Relaxed structures: GaN/In0.1875Al0.375Ga0.4375N on GaN(10−10)

Each layer is strained to the substrate's lattice, and an alloy is one quasirandom cell.

A superlattice of the two layers (Al12Ga46In6N64), relaxed in r2SCAN:
128
Lattice="10.362 0 0 0 6.364 0 0 0 22.2379" pbc="T T T"
N 0.65 4.778 0.825
N 0.634 1.583 0.868
Ga 3.88 1.582 0.91
N 5.832 1.569 0.878
Ga 9.036 1.56 0.918
Ga 3.873 4.78 0.923
N 5.823 4.791 0.881
Ga 9.049 4.795 0.92
N 3.227 0.003 1.832
Ga 1.274 3.185 1.787
N 3.232 3.178 1.815
Ga 6.461 3.181 1.793
N 8.419 3.18 1.815
Ga 1.275 6.358 1.804
Ga 6.466 6.361 1.832
N 8.417 6.358 1.872
N 0.647 3.186 3.639
N 5.831 3.183 3.643
Ga 3.873 0 3.66
N 5.824 0 3.663
Ga 3.875 3.183 3.651
Ga 9.055 3.183 3.658
N 0.649 6.361 3.65
Ga 9.061 6.362 3.689
Ga 1.285 1.593 4.569
N 3.236 1.594 4.563
Ga 6.469 1.592 4.572
N 8.421 1.595 4.588
Ga 1.287 4.772 4.577
N 3.239 4.771 4.576
Ga 6.467 4.773 4.577
N 8.42 4.768 4.596
N 0.649 1.591 6.413
Ga 3.88 1.592 6.389
N 5.832 1.588 6.41
Ga 9.06 1.591 6.422
N 0.652 4.778 6.424
Ga 3.877 4.777 6.414
N 5.831 4.781 6.417
Ga 9.061 4.776 6.433
N 3.244 0.017 7.319
Ga 1.29 3.18 7.338
N 3.239 3.171 7.305
Ga 6.47 3.182 7.318
N 8.421 3.179 7.338
Ga 1.289 0.007 7.351
Ga 6.469 0.006 7.351
N 8.423 0.006 7.359
Ga 3.879 3.171 9.132
N 5.833 3.187 9.145
N 0.646 0.02 9.2
Ga 3.882 0.026 9.153
N 5.845 0.01 9.21
Ga 9.058 0.022 9.203
N 0.647 3.173 9.177
Ga 9.065 3.171 9.167
N 3.189 4.777 9.937
Ga 1.287 1.606 10.137
N 3.242 1.603 10.119
Ga 6.473 1.631 10.115
Ga 1.26 4.771 10.098
Ga 6.512 4.751 10.081
N 8.462 4.762 10.089
N 8.44 1.615 10.16
Al 9.104 1.624 11.935
N 5.791 1.759 11.933
N 5.967 4.624 11.921
In 3.857 4.736 11.927
Ga 9.106 4.729 11.929
N 0.634 1.648 11.99
Ga 3.852 1.635 11.978
N 0.72 4.73 12.002
N 8.588 0.031 12.724
Ga 1.296 0.033 12.909
In 6.477 0.027 12.903
N 8.429 3.132 12.903
Al 6.518 3.173 12.927
N 3.25 0.093 12.956
N 3.118 3.096 12.997
Al 1.25 3.164 12.952
N 0.827 0.031 14.8
Ga 3.862 0.016 14.793
N 0.649 3.152 14.77
Ga 3.899 3.176 14.762
N 5.886 3.181 14.766
Ga 9.04 3.18 14.79
In 9.083 6.345 14.767
N 5.836 0.006 14.925
N 3.17 1.617 15.615
Al 1.303 1.61 15.697
Al 6.47 1.6 15.725
Ga 1.322 4.755 15.716
N 3.271 4.76 15.726
Al 6.43 4.766 15.738
N 8.344 1.673 15.76
N 8.327 4.678 15.812
N 0.728 1.548 17.534
N 5.962 1.461 17.512
Ga 9.098 1.566 17.548
Al 9.082 4.77 17.542
N 5.803 4.904 17.511
In 3.854 1.554 17.593
N 0.619 4.815 17.554
Ga 3.864 4.8 17.59
N 8.597 3.206 18.395
Ga 1.286 3.209 18.493
In 6.485 3.202 18.548
Al 1.235 6.338 18.509
Al 6.507 6.347 18.494
N 8.423 6.305 18.481
N 3.241 3.287 18.599
N 3.103 6.247 18.611
N 0.643 6.319 20.329
N 5.864 6.354 20.325
N 0.839 3.215 20.391
Ga 3.85 3.209 20.441
In 9.091 3.18 20.428
Ga 3.885 6.331 20.377
Ga 9.029 6.346 20.364
N 5.821 3.183 20.572
Al 6.417 1.547 21.322
Ga 1.321 1.554 21.274
N 3.265 1.563 21.301
Al 1.317 4.799 21.283
N 3.202 4.799 21.35
Al 6.421 4.809 21.333
N 8.301 1.472 21.36
N 8.295 4.877 21.377
